Relaxed crystal structures

LiTa3N4 (Pmma), relaxed in r2SCAN:
{"group": "Pmma", "cell": {"a": 10.346, "b": 3.017, "c": 5.148}, "sites": [["Li", "2a", 0, 0, 0], ["Ta", "2d", 0, 0.5, 0.5], ["Ta", "2e", 0.25, 0, 0.337], ["Ta", "2f", 0.25, 0.5, 0.8469], ["N", "4i", 0.1186, 0, 0.6721], ["N", "4j", 0.1223, 0.5, 0.1772]]}

MgHfTa2N4 (Pmma), relaxed in r2SCAN:
{"group": "Pmma", "cell": {"a": 10.574, "b": 3.05, "c": 5.251}, "sites": [["Mg", "2a", 0, 0, 0], ["Hf", "2d", 0, 0.5, 0.5], ["Ta", "2e", 0.25, 0, 0.3314], ["Ta", "2f", 0.25, 0.5, 0.8379], ["N", "4i", 0.1218, 0, 0.6702], ["N", "4j", 0.1225, 0.5, 0.1658]]}

LiTa3N4 (Pnnm), relaxed in r2SCAN:
{"group": "Pnnm", "cell": {"a": 10.354, "b": 5.17, "c": 3.012}, "sites": [["Li", "2a", 0, 0, 0], ["Ta", "2d", 0, 0.5, 0.5], ["Ta", "4g", 0.2543, 0.3454, 0], ["N", "4g", 0.118, 0.6729, 0], ["N", "4g", 0.6242, 0.3158, 0]]}

LiTaNb2N4 (Pmma), relaxed in r2SCAN:
{"group": "Pmma", "cell": {"a": 10.355, "b": 3.029, "c": 5.155}, "sites": [["Li", "2a", 0, 0, 0], ["Ta", "2d", 0, 0.5, 0.5], ["Nb", "2e", 0.25, 0, 0.3361], ["Nb", "2f", 0.25, 0.5, 0.8462], ["N", "4i", 0.1174, 0, 0.6692], ["N", "4j", 0.122, 0.5, 0.1782]]}

MgTiTa2N4 (Pmma), relaxed in r2SCAN:
{"group": "Pmma", "cell": {"a": 10.339, "b": 2.991, "c": 5.179}, "sites": [["Mg", "2a", 0, 0, 0], ["Ti", "2d", 0, 0.5, 0.5], ["Ta", "2e", 0.25, 0, 0.3346], ["Ta", "2f", 0.25, 0.5, 0.8361], ["N", "4i", 0.1184, 0, 0.6645], ["N", "4j", 0.1203, 0.5, 0.1729]]}

NaTaNb2N4 (Pmma), relaxed in r2SCAN:
{"group": "Pmma", "cell": {"a": 10.527, "b": 3.056, "c": 5.282}, "sites": [["Na", "2a", 0, 0, 0], ["Ta", "2d", 0, 0.5, 0.5], ["Nb", "2e", 0.25, 0, 0.3397], ["Nb", "2f", 0.25, 0.5, 0.8456], ["N", "4i", 0.1198, 0, 0.659], ["N", "4j", 0.1265, 0.5, 0.1908]]}

LiTaNb2N4 (Pnnm), relaxed in r2SCAN:
{"group": "Pnnm", "cell": {"a": 5.184, "b": 10.36, "c": 3.022}, "sites": [["Li", "2a", 0, 0, 0], ["Ta", "2c", 0, 0.5, 0], ["Nb", "4g", 0.3453, 0.2545, 0], ["N", "4g", 0.3143, 0.6242, 0], ["N", "4g", 0.3294, 0.8831, 0]]}

LiTaNb2N4 (Pnn2), relaxed in r2SCAN:
{"group": "Pnn2", "cell": {"a": 5.197, "b": 10.375, "c": 9.012}, "sites": [["Li", "2a", 0, 0, 0], ["Li", "2a", 0, 0, 0.3148], ["Li", "2b", 0, 0.5, 0.3343], ["Ta", "2a", 0, 0, 0.6794], ["Ta", "2b", 0, 0.5, 0.6447], ["Ta", "2b", 0, 0.5, 0.9902], ["Nb", "4c", 0.1598, 0.2472, 0.1627], ["Nb", "4c", 0.1657, 0.2508, 0.4921], ["Nb", "4c", 0.1708, 0.2479, 0.8294], ["N", "4c", 0.1617, 0.618, 0.8267], ["N", "4c", 0.1644, 0.621, 0.4977], ["N", "4c", 0.1645, 0.879, 0.8255], ["N", "4c", 0.1701, 0.8814, 0.4987], ["N", "4c", 0.1694, 0.6176, 0.1597], ["N", "4c", 0.1792, 0.8775, 0.1603]]}

LiTaNb2N4 (Pbcn), relaxed in r2SCAN:
{"group": "Pbcn", "cell": {"a": 10.387, "b": 6.001, "c": 5.195}, "sites": [["Li", "4c", 0, 0.6205, 0.25], ["Ta", "4c", 0, 0.148, 0.25], ["Nb", "8d", 0.2526, 0.1229, 0.5805], ["N", "8d", 0.1186, 0.122, 0.9181], ["N", "8d", 0.1208, 0.631, 0.9136]]}
